Relaxed crystal structures

LiBH4 (Ama2), relaxed in PBE:
{"group": "Ama2", "cell": {"a": 6.317, "b": 5.683, "c": 5.766}, "sites": [["Li", "4a", 0, 0, 0], ["B", "4b", 0.25, 0.2364, 0.2267], ["H", "4b", 0.25, 0.2931, 0.4315], ["H", "4b", 0.25, 0.0208, 0.232], ["H", "8c", 0.4075, 0.3142, 0.1294]]}

LiBH4 (Cmc21), relaxed in PBE:
{"group": "Cmc2_1", "cell": {"a": 4.218, "b": 7.166, "c": 6.951}, "sites": [["Li", "4a", 0, 0.3665, 0], ["B", "4a", 0, 0.3176, 0.4309], ["H", "4a", 0, 0.1548, 0.3809], ["H", "4a", 0, 0.4217, 0.2905], ["H", "8b", 0.2323, 0.3557, 0.5291]]}
